Relaxed crystal structures

MgCdS2 (Pna21), relaxed in HSE06:
{"group": "Pna2_1", "cell": {"a": 7.09, "b": 8.178, "c": 6.626}, "sites": [["Mg", "4a", 0.0821, 0.1255, 0], ["Cd", "4a", 0.0856, 0.6244, 0.0002], ["S", "4a", 0.0766, 0.1186, 0.3703], ["S", "4a", 0.0893, 0.6314, 0.3855]]}

Cd2(SO4)S (I-42d), relaxed in HSE06:
{"group": "I-42d", "cell": {"a": 6.623, "c": 13.427}, "sites": [["Cd", "8d", 0.1299, 0.25, 0.125], ["S", "4a", 0, 0, 0], ["S", "4b", 0, 0, 0.5], ["O", "16e", 0.3168, 0.4986, 0.0624]]}

MgCd2BeS4 (Pc), relaxed in HSE06:
{"group": "Pn", "cell": {"a": 7.862, "b": 6.801, "c": 6.42, "beta": 89.96}, "sites": [["Be", "2a", 0.125, 0.8267, 0], ["Mg", "2a", 0.3723, 0.3269, 0.0008], ["Cd", "2a", 0.6243, 0.8474, -0.0009], ["Cd", "2a", 0.8774, 0.3303, 0.0018], ["S", "2a", 0.1181, 0.8162, 0.3301], ["S", "2a", 0.4032, 0.3145, 0.3812], ["S", "2a", 0.6315, 0.8768, 0.3954], ["S", "2a", 0.8465, 0.327, 0.3969]]}

CaMgCd2S4 (Pc), relaxed in HSE06:
{"group": "Pn", "cell": {"a": 8.428, "b": 7.343, "c": 6.731, "beta": 90.13}, "sites": [["Ca", "2a", 0.125, 0.8357, 0], ["Mg", "2a", 0.3756, 0.336, 0.0033], ["Cd", "2a", 0.6238, 0.8244, 0.0054], ["Cd", "2a", 0.8723, 0.3386, 0.0029], ["S", "2a", 0.1175, 0.8364, 0.4085], ["S", "2a", 0.3639, 0.3389, 0.3666], ["S", "2a", 0.6302, 0.8103, 0.384], ["S", "2a", 0.8841, 0.3507, 0.3814]]}

MgCdS2 (R32), relaxed in HSE06:
{"group": "R32", "cell": {"a": 10.014, "c": 12.288}, "sites": [["Mg", "9d", 0.249, 0, 0], ["Cd", "9e", 0.7483, 0, 0.5], ["S", "9d", 0.7592, 0, 0], ["S", "9e", 0.2592, 0, 0.5]]}

MgCdS2 (P41212), relaxed in HSE06:
{"group": "P4_12_12", "cell": {"a": 6.996, "c": 8.225}, "sites": [["Mg", "4a", 0.1738, 0.1738, 0], ["Cd", "4a", 0.8246, 0.8246, 0], ["S", "8b", 0.1943, 0.8216, 0.0066]]}

MgCd2BeS4 (I-4), relaxed in HSE06:
{"group": "I-4", "cell": {"a": 5.584, "c": 10.993}, "sites": [["Cd", "2a", 0, 0, 0], ["Cd", "2c", 0, 0.5, 0.25], ["Be", "2b", 0, 0, 0.5], ["Mg", "2d", 0, 0.5, 0.75], ["S", "8g", 0.2894, 0.2745, 0.1145]]}

Mg2Cd5Be3S10 (I-4), relaxed in HSE06:
{"group": "I-4", "cell": {"a": 12.422, "c": 10.847}, "sites": [["Cd", "2a", 0, 0, 0], ["Cd", "8g", 0.401, 0.8033, -0.0087], ["Cd", "2d", 0, 0.5, 0.75], ["Cd", "8g", 0.3987, 0.2981, 0.7472], ["Be", "2b", 0, 0, 0.5], ["Be", "8g", 0.3989, 0.805, 0.5071], ["Be", "2c", 0, 0.5, 0.25], ["Mg", "8g", 0.4024, 0.2992, 0.2509], ["S", "8g", 0.1741, 0.053, 0.109], ["S", "8g", 0.5691, 0.8519, 0.1123], ["S", "8g", 0.976, 0.6379, 0.1307], ["S", "8g", 0.3715, 0.4527, 0.1174], ["S", "8g", 0.7672, 0.2499, 0.1134]]}

MgCdS2 (I-42d), relaxed in HSE06:
{"group": "I-42d", "cell": {"a": 9.902, "c": 8.222}, "sites": [["Mg", "8d", 0.0755, 0.25, 0.125], ["Cd", "8d", 0.4246, 0.25, 0.125], ["S", "16e", 0.2423, 0.0638, 0.1196]]}

MgCd2BeS4 (Pmn21), relaxed in HSE06:
{"group": "Pmn2_1", "cell": {"a": 7.845, "b": 6.822, "c": 6.427}, "sites": [["Cd", "4b", 0.2474, 0.3263, 0], ["Be", "2a", 0, 0.8291, -0.003], ["Mg", "2a", 0, 0.1532, 0.4946], ["S", "4b", 0.228, 0.6852, 0.8948], ["S", "2a", 0, 0.1184, 0.8753], ["S", "2a", 0, 0.8337, 0.3267]]}

MgCd2BeS4 (C2221), relaxed in HSE06:
{"group": "C222_1", "cell": {"a": 9.357, "b": 9.714, "c": 7.889}, "sites": [["Be", "4a", 0.1773, 0, 0], ["Cd", "4a", 0.8293, 0, 0], ["Mg", "4b", 0, 0.6783, 0.25], ["Cd", "4b", 0, 0.3198, 0.25], ["S", "8c", 0.0369, 0.8254, 0.0076], ["S", "8c", 0.6946, 0.0074, 0.2788]]}
